Relaxed structures from a DFT study of Si on C's site at the antiphase boundary on (110) in SiC (F-43m)

They can include metastable forms and reference structures, such as a clean host or a free molecule. Learned potentials proposed many of the starting structures, and made any amorphous part.

A guest at one site (C175Si177), relaxed in r2SCAN:
352
Lattice="6.1609 -8.7129 0 6.1609 8.7129 0 0 0 34.0665" pbc="T T T"
Si 6.16 -5.237 0.683
Si 1.54 -1.976 0.672
Si 4.621 -1.976 0.672
Si 7.699 -1.976 0.672
Si 10.779 -1.976 0.672
C 3.084 -0.891 0.679
C 6.16 -0.891 0.678
C 9.236 -0.891 0.679
Si 1.746 2.228 0.67
Si 10.574 2.228 0.67
Si 4.653 2.375 0.672
Si 7.667 2.375 0.672
C 3.15 3.471 0.678
C 6.16 3.473 0.679
C 9.17 3.471 0.678
C 6.16 7.828 0.678
Si 6.16 -8.518 2.231
Si 3.073 -4.15 2.233
Si 9.247 -4.15 2.233
Si 6.16 0.195 2.233
C 4.626 1.285 2.213
C 7.694 1.285 2.213
Si 6.16 4.564 2.227
C 4.622 5.655 2.213
C 7.698 5.655 2.213
C 4.583 -3.01 2.254
C 7.737 -3.01 2.254
Si 3.101 0.171 2.254
Si 9.22 0.171 2.254
C 1.576 1.239 2.252
C 10.744 1.239 2.252
Si 6.16 -4.007 2.453
Si 4.621 2.38 3.747
Si 7.699 2.38 3.747
Si 4.616 -6.333 3.759
Si 7.705 -6.333 3.759
Si 1.539 -1.974 3.755
Si 4.604 -1.952 3.786
Si 7.717 -1.952 3.786
Si 10.782 -1.974 3.755
C 3.077 -0.887 3.819
C 6.16 -0.884 3.799
C 9.243 -0.887 3.819
C 3.08 3.47 3.784
C 6.16 3.47 3.781
C 9.24 3.47 3.784
C 6.16 7.824 3.791
C 6.16 -5.244 3.873
Si 6.16 -8.502 5.343
Si 3.081 -4.147 5.342
Si 9.24 -4.147 5.342
C 4.622 -3.067 5.284
C 7.699 -3.067 5.284
Si 6.161 0.216 5.345
C 1.537 1.296 5.277
C 4.619 1.296 5.266
C 7.702 1.296 5.267
C 10.784 1.296 5.277
Si 6.16 4.564 5.338
C 4.621 5.645 5.266
C 7.7 5.645 5.266
Si 6.16 -4.15 5.4
Si 3.075 0.217 5.353
Si 9.246 0.217 5.353
Si 4.621 -6.337 6.801
Si 7.7 -6.337 6.801
Si 1.54 -1.983 6.79
Si 4.62 -1.979 6.802
Si 7.702 -1.979 6.802
Si 10.781 -1.983 6.79
Si 4.62 2.375 6.791
Si 7.701 2.375 6.791
C 3.08 -0.886 6.928
C 6.161 -0.885 6.925
C 9.242 -0.887 6.928
C 3.08 3.467 6.923
C 6.161 3.467 6.92
C 9.241 3.468 6.923
C 6.161 7.823 6.921
C 6.161 -5.243 6.961
C 6.161 -4.555 8.433
C 3.081 -0.2 8.412
C 6.161 -0.199 8.41
C 9.241 -0.201 8.412
C 3.08 4.157 8.408
C 6.161 4.157 8.405
C 9.242 4.157 8.408
C 6.161 8.512 8.406
Si 4.621 -3.462 8.547
Si 7.701 -3.462 8.547
Si 1.541 0.892 8.541
Si 4.62 0.894 8.538
Si 7.702 0.894 8.538
Si 10.781 0.892 8.541
Si 4.62 5.25 8.536
Si 7.702 5.25 8.536
Si 6.161 -5.656 9.998
Si 3.08 -1.299 9.989
Si 6.161 -1.298 9.989
Si 9.242 -1.299 9.989
Si 3.08 3.057 9.987
Si 6.161 3.057 9.985
Si 9.242 3.057 9.987
Si 6.161 7.413 9.985
C 4.62 -2.379 10.066
C 7.702 -2.379 10.066
C 1.54 1.975 10.064
C 4.621 1.977 10.06
C 7.702 1.977 10.06
C 10.782 1.975 10.064
C 4.621 6.332 10.059
C 7.701 6.332 10.059
C 6.161 -4.558 11.544
C 3.081 -0.202 11.538
C 6.161 -0.201 11.537
C 9.242 -0.202 11.538
C 3.081 4.154 11.537
C 6.161 4.154 11.535
C 9.242 4.154 11.537
C 6.161 8.51 11.536
Si 4.621 -3.472 11.576
Si 7.702 -3.472 11.576
Si 1.541 0.884 11.574
Si 4.621 0.885 11.572
Si 7.702 0.885 11.572
Si 10.782 0.883 11.574
Si 4.621 5.24 11.571
Si 7.702 5.24 11.571
Si 6.162 -5.652 13.091
C 4.621 -2.382 13.105
C 7.702 -2.382 13.105
Si 3.081 -1.295 13.087
Si 6.162 -1.295 13.088
Si 9.242 -1.295 13.087
C 1.541 1.973 13.104
C 4.621 1.974 13.103
C 7.702 1.974 13.103
C 10.782 1.973 13.104
Si 3.081 3.061 13.087
Si 6.162 3.061 13.086
Si 9.242 3.061 13.087
C 4.621 6.33 13.103
C 7.702 6.33 13.103
Si 6.162 7.417 13.086
C 6.162 -4.56 14.631
Si 4.622 -3.471 14.636
Si 7.702 -3.471 14.636
C 3.081 -0.204 14.629
C 6.162 -0.203 14.629
C 9.242 -0.204 14.629
Si 1.541 0.885 14.636
Si 4.621 0.885 14.635
Si 7.702 0.885 14.635
Si 10.782 0.885 14.636
C 3.081 4.153 14.628
C 6.162 4.153 14.628
C 9.242 4.153 14.628
Si 4.621 5.242 14.635
Si 7.702 5.241 14.635
C 6.162 8.509 14.628
Si 6.162 -5.651 16.171
C 4.622 -2.382 16.17
C 7.702 -2.382 16.17
Si 3.081 -1.294 16.17
Si 6.162 -1.294 16.17
Si 9.242 -1.294 16.17
C 1.541 1.974 16.17
C 4.621 1.974 16.17
C 7.702 1.974 16.17
C 10.783 1.974 16.17
Si 3.081 3.062 16.17
Si 6.162 3.062 16.169
Si 9.242 3.062 16.17
C 4.621 6.33 16.17
C 7.702 6.33 16.169
Si 6.162 7.418 16.17
C 6.162 -4.56 17.711
Si 4.622 -3.471 17.704
Si 7.702 -3.471 17.704
C 3.081 -0.204 17.711
C 6.162 -0.203 17.711
C 9.242 -0.204 17.711
Si 1.541 0.885 17.704
Si 4.621 0.885 17.704
Si 7.702 0.885 17.704
Si 10.782 0.885 17.704
C 3.081 4.153 17.711
C 6.162 4.153 17.711
C 9.242 4.153 17.711
Si 4.621 5.242 17.704
Si 7.702 5.242 17.704
C 6.162 8.509 17.711
C 4.621 -2.382 19.236
C 7.702 -2.382 19.236
C 1.541 1.974 19.236
C 4.621 1.974 19.236
C 7.702 1.974 19.236
C 10.782 1.974 19.236
C 4.621 6.33 19.236
C 7.702 6.33 19.236
Si 6.162 -5.652 19.252
Si 3.081 -1.296 19.252
Si 6.162 -1.295 19.253
Si 9.242 -1.296 19.252
Si 3.081 3.061 19.253
Si 6.162 3.061 19.253
Si 9.242 3.061 19.253
Si 6.162 7.417 19.253
C 6.161 -4.559 20.801
Si 4.621 -3.472 20.766
Si 7.702 -3.472 20.766
C 3.081 -0.202 20.802
C 6.161 -0.202 20.802
C 9.242 -0.202 20.802
Si 1.541 0.884 20.766
Si 4.621 0.884 20.767
Si 7.702 0.884 20.767
Si 10.782 0.884 20.766
C 3.081 4.154 20.803
C 6.161 4.154 20.803
C 9.242 4.154 20.803
Si 4.621 5.24 20.767
Si 7.702 5.241 20.767
C 6.161 8.51 20.803
Si 6.161 -5.656 22.348
C 4.621 -2.38 22.276
C 7.702 -2.38 22.276
C 1.54 1.976 22.277
C 4.621 1.976 22.278
C 7.702 1.976 22.278
C 10.782 1.976 22.277
C 4.621 6.332 22.279
C 7.701 6.332 22.279
Si 3.081 -1.299 22.351
Si 6.161 -1.299 22.352
Si 9.242 -1.299 22.351
Si 3.08 3.057 22.352
Si 6.161 3.057 22.353
Si 9.242 3.057 22.352
Si 6.161 7.413 22.353
Si 4.621 -3.463 23.797
Si 7.701 -3.463 23.797
Si 1.54 0.893 23.799
Si 4.621 0.894 23.8
Si 7.701 0.894 23.8
Si 10.782 0.893 23.799
Si 4.621 5.25 23.801
Si 7.701 5.25 23.801
C 6.161 -4.556 23.922
C 3.08 -0.2 23.929
C 6.161 -0.199 23.929
C 9.241 -0.2 23.929
C 3.08 4.157 23.93
C 6.161 4.156 23.932
C 9.242 4.157 23.931
C 6.161 8.513 23.931
C 6.161 -5.243 25.403
C 3.08 -0.888 25.412
C 6.161 -0.887 25.414
C 9.241 -0.888 25.412
C 3.08 3.468 25.415
C 6.161 3.468 25.417
C 9.241 3.468 25.415
C 6.161 7.823 25.415
Si 4.62 -6.338 25.542
Si 7.701 -6.338 25.542
Si 1.54 -1.982 25.546
Si 4.62 -1.98 25.54
Si 7.701 -1.98 25.54
Si 10.781 -1.982 25.546
Si 4.62 2.375 25.546
Si 7.701 2.375 25.546
Si 6.16 -8.504 26.993
Si 3.08 -4.145 26.993
Si 6.16 -4.143 26.973
Si 9.241 -4.145 26.993
Si 3.08 0.211 26.99
Si 6.16 0.213 26.993
Si 9.241 0.211 26.99
Si 6.16 4.568 26.996
C 4.62 -3.062 27.061
C 7.701 -3.062 27.061
C 1.54 1.29 27.063
C 4.62 1.293 27.069
C 7.701 1.293 27.069
C 10.781 1.29 27.063
C 4.62 5.649 27.07
C 7.701 5.649 27.07
C 6.16 -5.244 28.507
C 3.079 -0.885 28.54
C 6.16 -0.884 28.543
C 9.242 -0.885 28.54
C 3.079 3.47 28.544
C 6.16 3.471 28.548
C 9.241 3.47 28.544
C 6.16 7.826 28.546
Si 4.621 -6.329 28.571
Si 7.699 -6.329 28.571
Si 1.539 -1.973 28.583
Si 4.619 -1.97 28.572
Si 7.701 -1.97 28.572
Si 10.781 -1.974 28.582
Si 4.62 2.385 28.582
Si 7.701 2.385 28.582
Si 6.16 -4.154 30.043
Si 6.16 -8.505 30.097
Si 3.08 -4.151 30.097
Si 9.24 -4.151 30.097
C 4.621 -3.064 30.099
C 7.699 -3.064 30.099
Si 3.075 0.214 30.087
Si 6.16 0.212 30.094
Si 9.245 0.213 30.087
C 1.537 1.298 30.105
C 4.619 1.298 30.115
C 7.702 1.298 30.115
C 10.783 1.298 30.105
Si 6.16 4.56 30.102
C 4.62 5.647 30.116
C 7.7 5.648 30.116
Si 4.615 -6.334 31.644
Si 7.705 -6.334 31.644
C 6.16 -5.243 31.564
Si 1.538 -1.975 31.648
Si 4.604 -1.954 31.617
Si 7.716 -1.954 31.617
Si 10.782 -1.976 31.648
C 3.077 -0.885 31.614
C 6.16 -0.883 31.633
C 9.243 -0.885 31.614
C 3.08 3.471 31.647
C 9.24 3.471 31.647
C 6.16 7.826 31.641
Si 4.621 2.379 31.656
Si 7.699 2.379 31.656
C 6.16 3.471 31.65
Si 6.16 -4.008 32.979
Si 6.16 -8.519 33.192
Si 3.073 -4.151 33.19
Si 9.247 -4.151 33.19
C 4.583 -3.01 33.153
C 7.737 -3.01 33.153
Si 3.101 0.17 33.169
Si 6.16 0.194 33.19
Si 9.219 0.17 33.169
C 1.576 1.238 33.155
C 10.744 1.238 33.155
C 4.626 1.284 33.194
C 7.694 1.284 33.194
Si 6.16 4.563 33.196
C 4.622 5.655 33.194
C 7.698 5.655 33.194

A guest at one site (C175Si177), relaxed in r2SCAN:
352
Lattice="6.1609 -8.7129 0 6.1609 8.7129 0 0 0 34.0665" pbc="T T T"
Si 4.621 -6.331 0.67
Si 7.701 -6.33 0.669
C 6.161 -5.242 0.676
Si 1.54 -1.974 0.67
Si 4.621 -1.974 0.67
Si 7.701 -1.974 0.67
Si 10.782 -1.974 0.67
C 3.081 -0.886 0.676
C 6.161 -0.885 0.677
C 9.242 -0.885 0.677
Si 4.621 2.382 0.67
Si 7.701 2.382 0.67
C 3.081 3.471 0.676
C 6.161 3.471 0.677
C 9.242 3.471 0.677
C 6.161 7.827 0.676
Si 6.161 -8.506 2.217
Si 3.081 -4.15 2.218
Si 6.161 -4.15 2.217
Si 9.242 -4.15 2.217
C 4.621 -3.063 2.201
C 7.701 -3.062 2.202
Si 3.08 0.206 2.217
Si 6.161 0.207 2.218
Si 9.242 0.207 2.218
C 1.54 1.294 2.199
C 4.621 1.294 2.201
C 7.701 1.294 2.202
C 10.782 1.294 2.201
Si 6.161 4.563 2.218
C 7.701 5.65 2.201
C 4.621 5.65 2.201
Si 4.621 -6.329 3.732
Si 7.701 -6.329 3.728
Si 1.54 -1.974 3.731
Si 4.621 -1.973 3.731
Si 7.701 -1.973 3.732
Si 10.782 -1.973 3.731
Si 4.621 2.383 3.732
Si 7.701 2.383 3.733
C 6.161 -5.243 3.767
C 3.081 -0.887 3.766
C 6.161 -0.886 3.769
C 9.242 -0.886 3.769
C 3.08 3.47 3.767
C 6.161 3.469 3.768
C 9.242 3.469 3.768
C 6.161 7.826 3.766
C 4.621 -3.066 5.242
C 7.701 -3.064 5.244
C 1.54 1.291 5.235
C 4.621 1.291 5.243
C 7.701 1.291 5.245
C 10.782 1.291 5.243
C 4.62 5.647 5.242
C 7.701 5.646 5.242
Si 6.161 -8.503 5.314
Si 3.081 -4.147 5.317
Si 6.161 -4.146 5.316
Si 9.241 -4.146 5.316
Si 3.08 0.21 5.314
Si 6.161 0.211 5.318
Si 9.242 0.211 5.318
Si 6.161 4.566 5.317
Si 4.621 -6.339 6.765
Si 7.701 -6.339 6.755
Si 1.54 -1.984 6.763
Si 4.621 -1.982 6.763
Si 7.701 -1.981 6.766
Si 10.782 -1.982 6.763
Si 4.62 2.374 6.765
Si 7.701 2.374 6.767
C 6.161 -5.245 6.893
C 3.081 -0.891 6.89
C 6.161 -0.889 6.897
C 9.242 -0.889 6.897
C 3.08 3.468 6.893
C 6.161 3.467 6.896
C 9.242 3.467 6.896
C 6.161 7.822 6.89
C 6.16 -4.555 8.375
C 3.081 -0.204 8.373
C 6.161 -0.2 8.382
C 9.241 -0.2 8.382
C 3.082 4.158 8.375
C 6.161 4.155 8.381
C 9.242 4.155 8.381
C 6.16 8.509 8.373
Si 4.62 -3.463 8.506
Si 7.701 -3.462 8.51
Si 1.54 0.888 8.487
Si 4.62 0.892 8.51
Si 7.701 0.893 8.513
Si 10.782 0.892 8.51
Si 4.621 5.25 8.506
Si 7.701 5.248 8.509
Si 6.162 -5.656 9.949
Si 3.08 3.057 9.949
C 4.622 -2.383 10.029
C 7.701 -2.38 10.035
Si 3.082 -1.303 9.95
Si 6.161 -1.299 9.961
Si 9.241 -1.299 9.961
C 1.54 1.978 9.993
C 4.62 1.976 10.033
C 7.701 1.975 10.037
C 10.783 1.976 10.033
Si 6.161 3.055 9.961
Si 9.242 3.055 9.96
C 4.62 6.33 10.029
C 7.701 6.329 10.032
Si 6.16 7.41 9.95
C 6.164 -4.563 11.502
Si 4.626 -3.48 11.537
Si 7.701 -3.474 11.547
C 3.079 -0.201 11.495
C 6.161 -0.2 11.513
C 9.241 -0.2 11.513
Si 1.54 0.889 11.491
Si 4.62 0.886 11.547
Si 10.782 0.886 11.547
C 3.078 4.15 11.502
C 6.16 4.15 11.512
C 9.243 4.15 11.512
Si 4.616 5.233 11.537
Si 7.701 5.235 11.544
C 6.162 8.512 11.495
Si 7.701 0.886 11.552
Si 3.097 -1.316 13.032
C 1.54 1.974 13.002
Si 6.145 7.397 13.032
Si 6.156 -5.649 13.059
C 4.623 -2.383 13.054
C 7.701 -2.381 13.08
Si 6.162 -1.295 13.063
Si 9.24 -1.295 13.063
C 4.621 1.974 13.086
C 7.701 1.974 13.089
C 10.781 1.974 13.086
Si 3.085 3.064 13.059
Si 6.162 3.064 13.071
Si 9.24 3.064 13.071
C 4.619 6.33 13.054
C 7.701 6.328 13.072
Si 1.54 0.74 14.409
C 6.124 -4.506 14.577
Si 7.701 -3.46 14.621
Si 4.6 -3.436 14.599
C 3.118 -0.257 14.574
C 6.164 -0.209 14.616
C 9.239 -0.209 14.616
Si 4.627 0.885 14.619
Si 7.701 0.884 14.625
Si 10.775 0.885 14.619
C 3.118 4.207 14.577
C 6.167 4.162 14.616
C 9.236 4.162 14.616
Si 4.642 5.276 14.599
Si 7.701 5.253 14.619
C 6.123 8.456 14.574
Si 5.953 -5.497 16.167
C 4.617 -2.378 16.167
C 7.701 -2.384 16.167
Si 3.08 -1.293 16.167
Si 6.16 -1.293 16.167
Si 9.242 -1.293 16.167
Si 1.54 1.973 16.167
C 4.691 1.973 16.167
C 7.701 1.972 16.167
C 10.711 1.973 16.167
Si 6.195 3.068 16.167
Si 9.208 3.068 16.167
Si 3.289 3.216 16.167
C 4.625 6.335 16.167
C 7.701 6.336 16.167
Si 6.162 7.42 16.167
Si 7.701 -3.461 17.713
Si 4.6 -3.437 17.736
C 6.164 -0.209 17.718
C 9.239 -0.209 17.718
Si 4.627 0.885 17.715
Si 7.701 0.884 17.709
Si 10.775 0.885 17.715
C 6.167 4.161 17.719
C 9.236 4.161 17.719
Si 4.642 5.276 17.736
Si 7.701 5.253 17.716
C 6.124 -4.506 17.758
C 3.118 -0.257 17.761
C 3.117 4.207 17.758
C 6.123 8.456 17.761
Si 1.54 0.74 17.925
C 4.621 1.974 19.249
C 7.701 1.973 19.245
C 10.781 1.974 19.249
Si 6.156 -5.649 19.276
C 4.623 -2.383 19.281
C 7.701 -2.382 19.255
Si 3.097 -1.316 19.302
Si 6.162 -1.295 19.271
Si 9.24 -1.295 19.271
C 1.54 1.974 19.332
Si 3.085 3.064 19.276
Si 6.162 3.064 19.263
Si 9.24 3.064 19.263
C 4.619 6.33 19.281
C 7.701 6.328 19.262
Si 6.145 7.397 19.302
C 6.164 -4.563 20.832
Si 4.626 -3.48 20.798
Si 7.701 -3.474 20.788
C 3.079 -0.201 20.84
C 6.161 -0.2 20.821
C 9.241 -0.2 20.821
Si 1.54 0.889 20.843
Si 4.62 0.885 20.788
Si 7.701 0.886 20.783
Si 10.782 0.885 20.788
C 3.078 4.149 20.832
C 6.16 4.15 20.823
C 9.243 4.15 20.823
Si 4.616 5.233 20.798
Si 7.701 5.235 20.791
C 6.162 8.512 20.84
C 4.622 -2.383 22.306
C 7.701 -2.381 22.3
C 1.54 1.978 22.342
C 4.62 1.975 22.302
C 7.701 1.975 22.298
C 10.783 1.975 22.302
C 4.62 6.33 22.306
C 7.701 6.329 22.303
Si 6.162 -5.656 22.386
Si 3.082 -1.303 22.385
Si 6.161 -1.299 22.374
Si 9.241 -1.299 22.374
Si 3.08 3.057 22.386
Si 6.161 3.055 22.375
Si 9.242 3.055 22.375
Si 6.16 7.41 22.385
Si 4.62 -3.463 23.829
Si 7.701 -3.462 23.825
Si 1.54 0.888 23.849
Si 4.621 0.892 23.825
Si 7.701 0.893 23.822
Si 10.782 0.892 23.825
Si 4.621 5.25 23.829
Si 7.701 5.247 23.826
C 6.16 -4.555 23.96
C 3.081 -0.204 23.963
C 6.161 -0.2 23.954
C 9.241 -0.2 23.954
C 3.082 4.158 23.96
C 6.161 4.155 23.955
C 9.242 4.155 23.955
C 6.161 8.509 23.963
C 6.161 -5.245 25.443
C 3.081 -0.891 25.446
C 6.161 -0.889 25.439
C 9.242 -0.889 25.439
C 3.08 3.468 25.443
C 6.161 3.467 25.44
C 9.242 3.467 25.44
C 6.161 7.822 25.446
Si 4.621 -6.339 25.57
Si 7.701 -6.339 25.581
Si 1.54 -1.984 25.573
Si 4.62 -1.983 25.573
Si 7.701 -1.982 25.569
Si 10.782 -1.983 25.573
Si 4.62 2.374 25.57
Si 7.701 2.374 25.568
Si 6.161 -8.503 27.022
Si 3.081 -4.147 27.019
Si 6.161 -4.146 27.02
Si 9.241 -4.146 27.02
Si 3.08 0.21 27.022
Si 6.161 0.21 27.018
Si 9.242 0.21 27.018
Si 6.161 4.566 27.019
C 4.621 -3.066 27.094
C 7.701 -3.064 27.092
C 1.54 1.291 27.101
C 4.621 1.291 27.093
C 7.701 1.291 27.091
C 10.782 1.291 27.093
C 4.62 5.647 27.094
C 7.701 5.646 27.094
Si 4.621 -6.33 28.604
Si 7.701 -6.329 28.609
C 6.161 -5.243 28.57
Si 1.54 -1.974 28.605
Si 4.621 -1.973 28.605
Si 7.701 -1.973 28.604
Si 10.782 -1.973 28.605
C 3.081 -0.887 28.57
C 6.161 -0.887 28.568
C 9.242 -0.887 28.568
Si 4.621 2.383 28.604
Si 7.701 2.383 28.603
C 3.08 3.47 28.57
C 6.161 3.469 28.568
C 9.242 3.469 28.568
C 6.161 7.825 28.57
Si 6.161 -8.507 30.12
Si 3.081 -4.15 30.119
Si 6.161 -4.15 30.119
Si 9.242 -4.15 30.119
C 4.621 -3.063 30.136
C 7.701 -3.062 30.135
Si 3.08 0.206 30.12
Si 6.161 0.207 30.118
Si 9.242 0.207 30.118
C 1.54 1.294 30.138
C 4.621 1.294 30.135
C 7.701 1.294 30.135
C 10.782 1.294 30.135
Si 6.161 4.563 30.119
C 7.701 5.65 30.136
C 4.621 5.65 30.136
Si 4.621 -6.331 31.667
Si 7.701 -6.33 31.668
C 6.161 -5.242 31.66
Si 1.54 -1.974 31.667
Si 4.621 -1.974 31.667
Si 7.701 -1.974 31.667
Si 10.782 -1.974 31.667
C 3.081 -0.886 31.661
C 6.161 -0.885 31.66
C 9.242 -0.885 31.66
Si 4.621 2.382 31.667
Si 7.701 2.382 31.667
C 3.081 3.471 31.66
C 6.161 3.471 31.66
C 9.242 3.471 31.66
C 6.161 7.827 31.661
Si 6.161 -8.508 33.202
Si 3.081 -4.151 33.202
Si 6.161 -4.151 33.202
Si 9.242 -4.151 33.202
C 4.621 -3.063 33.202
C 7.701 -3.063 33.202
Si 3.08 0.205 33.202
Si 6.161 0.206 33.202
Si 9.242 0.206 33.202
C 1.54 1.293 33.202
C 4.621 1.293 33.202
C 7.701 1.293 33.202
C 10.782 1.293 33.202
Si 6.161 4.562 33.202
C 4.621 5.65 33.202
C 7.701 5.65 33.202
